Relaxed crystal structures

Ag2MgScF7 (Imm2), relaxed in r2SCAN:
{"group": "Imm2", "cell": {"a": 7.408, "b": 10.487, "c": 7.779}, "sites": [["Ag", "4c", 0.2431, 0, 0], ["Ag", "4d", 0, 0.2632, 0.2132], ["Mg", "4c", 0.2483, 0, 0.4644], ["Sc", "4d", 0, 0.2482, 0.7166], ["F", "2a", 0, 0, 0.3841], ["F", "2b", 0, 0.5, 0.0402], ["F", "4d", 0, 0.1535, 0.9452], ["F", "4d", 0, 0.349, 0.4921], ["F", "8e", 0.1983, 0.1325, 0.6393], ["F", "8e", 0.1995, 0.3674, 0.7884]]}

Sr2TeF2 (I4/mmm), relaxed in r2SCAN:
{"group": "I4/mmm", "cell": {"a": 4.161, "c": 13.18}, "sites": [["Sr", "4e", 0, 0, 0.3534], ["Te", "2a", 0, 0, 0], ["F", "4d", 0, 0.5, 0.25]]}

AgZnInTe3 (Cm), relaxed in r2SCAN:
{"group": "Cm", "cell": {"a": 14.907, "b": 4.481, "c": 6.402, "beta": 115.47}, "sites": [["Ag", "2a", 0, 0, 0], ["Zn", "2a", 0.3392, 0, 0.3377], ["In", "2a", 0.669, 0, 0.655], ["Te", "2a", 0.1751, 0, 0.9352], ["Te", "2a", 0.4951, 0, 0.2497], ["Te", "2a", 0.8376, 0, 0.5648]]}

AgZnInTe3 (C222), relaxed in r2SCAN:
{"group": "C222", "cell": {"a": 19.079, "b": 6.338, "c": 6.378}, "sites": [["Zn", "2a", 0, 0, 0], ["Zn", "2c", 0.5, 0, 0.5], ["Ag", "4e", 0.3365, 0, 0], ["In", "4f", 0.1629, 0, 0.5], ["Te", "8l", 0.0763, 0.2537, 0.2445], ["Te", "4k", 0.25, 0.25, 0.7554]]}

KLiTiF6 (P312), relaxed in r2SCAN:
{"group": "P312", "cell": {"a": 5.189, "c": 5.694}, "sites": [["K", "1a", 0, 0, 0], ["Li", "1d", "1/3", "2/3", 0.5], ["Ti", "1f", "2/3", "1/3", 0.5], ["F", "6l", 0.3892, 0.0207, 0.3122]]}

KLiTiF6 (Pnma), relaxed in r2SCAN:
{"group": "Pnma", "cell": {"a": 7.765, "b": 5.713, "c": 11.17}, "sites": [["K", "4c", 0.4896, 0.25, 0.6557], ["Li", "4c", 0.2585, 0.25, 0.1093], ["Ti", "4c", 0.2433, 0.25, 0.3833], ["F", "4c", 0.4885, 0.25, 0.3828], ["F", "4c", 0.0083, 0.25, 0.3902], ["F", "8d", 0.2489, 0.0263, 0.2594], ["F", "8d", 0.2621, 0.0121, 0.4976]]}

Sr2TeF2 (P-3m1), relaxed in r2SCAN:
{"group": "P-3m1", "cell": {"a": 4.374, "c": 7.385}, "sites": [["Te", "1a", 0, 0, 0], ["Sr", "2d", "1/3", "2/3", 0.2794], ["F", "2d", "1/3", "2/3", 0.6101]]}
